Relaxed crystal structures

Hf4CrC5 (I4/m), relaxed in r2SCAN:
{"group": "I4/m", "cell": {"a": 7.211, "c": 4.586}, "sites": [["Cr", "2a", 0, 0, 0], ["Hf", "8h", 0.2023, 0.4011, 0], ["C", "2b", 0, 0, 0.5], ["C", "8h", 0.2965, 0.1005, 0]]}

Hf2Mn4Al3C3 (Cmcm), relaxed in r2SCAN:
{"group": "Cmcm", "cell": {"a": 9.057, "b": 5.168, "c": 12.805}, "sites": [["Hf", "8f", 0, 0.3324, 0.1124], ["Mn", "16h", 0.3348, 0.3297, 0.0784], ["Al", "4c", 0, 0.8187, 0.25], ["Al", "8g", 0.2569, 0.5888, 0.25], ["C", "4a", 0, 0, 0], ["C", "8e", 0.3286, 0, 0]]}

Hf2Mn4Zn3C3 (Cmcm), relaxed in r2SCAN:
{"group": "Cmcm", "cell": {"a": 8.901, "b": 5.242, "c": 12.87}, "sites": [["Hf", "8f", 0, 0.3353, 0.1101], ["Mn", "16h", 0.3352, 0.332, 0.081], ["Zn", "4c", 0, 0.8131, 0.25], ["Zn", "8g", 0.2592, 0.5893, 0.25], ["C", "4a", 0, 0, 0], ["C", "8e", 0.3302, 0, 0]]}

Hf2Mn4Ga3C3 (Cmcm), relaxed in r2SCAN:
{"group": "Cmcm", "cell": {"a": 9.077, "b": 5.168, "c": 12.835}, "sites": [["Hf", "8f", 0, 0.3328, 0.1108], ["Mn", "16h", 0.3342, 0.3308, 0.0795], ["Ga", "4c", 0, 0.7983, 0.25], ["Ga", "8g", 0.2689, 0.6046, 0.25], ["C", "4a", 0, 0, 0], ["C", "8e", 0.33, 0, 0]]}

Hf2Mn2AlC3 (P63/mmc), relaxed in r2SCAN:
{"group": "P6_3/mmc", "cell": {"a": 3.119, "c": 23.09}, "sites": [["Hf", "4f", "1/3", "2/3", 0.0584], ["Mn", "4e", 0, 0, 0.1609], ["Al", "2c", "1/3", "2/3", 0.25], ["C", "2a", 0, 0, 0], ["C", "4f", "2/3", "1/3", 0.1217]]}

Hf2Mn4CuGa2C3 (Cmcm), relaxed in r2SCAN:
{"group": "Cmcm", "cell": {"a": 8.926, "b": 5.172, "c": 12.718}, "sites": [["Hf", "8f", 0, 0.3318, 0.1137], ["Mn", "16h", 0.3338, 0.327, 0.0784], ["Cu", "4c", 0, 0.812, 0.25], ["Ga", "8g", 0.261, 0.591, 0.25], ["C", "4a", 0, 0, 0], ["C", "8e", 0.3312, 0, 0]]}

Hf2Mn4Zn3C3 (Cmcm), relaxed in PBEsol:
{"group": "Cmcm", "cell": {"a": 8.751, "b": 5.031, "c": 12.529}, "sites": [["Hf", "8f", 0, 0.3361, 0.1157], ["Mn", "16h", 0.3369, 0.3276, 0.0731], ["Zn", "4c", 0, 0.8237, 0.25], ["Zn", "8g", 0.2548, 0.5855, 0.25], ["C", "4a", 0, 0, 0], ["C", "8e", 0.326, 0, 0]]}

Hf2Mn4InGa2C3 (Cmcm), relaxed in r2SCAN:
{"group": "Cmcm", "cell": {"a": 9.322, "b": 5.228, "c": 13.137}, "sites": [["Hf", "8f", 0, 0.3302, 0.1038], ["Mn", "16h", 0.3308, 0.3339, 0.0779], ["In", "4c", 0, 0.7845, 0.25], ["Ga", "8g", 0.2837, 0.6383, 0.25], ["C", "4a", 0, 0, 0], ["C", "8e", 0.332, 0, 0]]}

Hf2Mn4AuGa2C3 (Cmcm), relaxed in r2SCAN:
{"group": "Cmcm", "cell": {"a": 9.182, "b": 5.233, "c": 12.898}, "sites": [["Hf", "8f", 0, 0.3323, 0.1085], ["Mn", "16h", 0.3299, 0.3307, 0.0773], ["Au", "4c", 0, 0.7913, 0.25], ["Ga", "8g", 0.2711, 0.6051, 0.25], ["C", "4a", 0, 0, 0], ["C", "8e", 0.3345, 0, 0]]}

Hf2Mn4Zn3C3 (C2/m), relaxed in r2SCAN:
{"group": "C2/m", "cell": {"a": 5.239, "b": 8.9, "c": 6.678, "beta": 105.55}, "sites": [["Hf", "4i", 0.4099, 0, 0.2204], ["Mn", "8j", 0.3871, 0.3352, 0.1616], ["Zn", "2c", 0, 0, 0.5], ["Zn", "4f", 0.25, 0.25, 0.5], ["C", "2a", 0, 0, 0], ["C", "4g", 0, 0.3301, 0]]}

Hf2Mn4Zn3C3 (C2/c), relaxed in r2SCAN:
{"group": "C2/c", "cell": {"a": 9.035, "b": 5.162, "c": 13.236, "beta": 103.47}, "sites": [["Hf", "8f", 0.9551, 0.4173, 0.1102], ["Mn", "8f", 0.2759, 0.4182, 0.081], ["Mn", "8f", 0.6115, 0.4137, 0.081], ["Zn", "4e", 0, 0.9338, 0.25], ["Zn", "8f", 0.7413, 0.1561, 0.2506], ["C", "4d", 0.25, 0.25, 0.5], ["C", "8f", 0.4151, 0.2549, 0.0001]]}
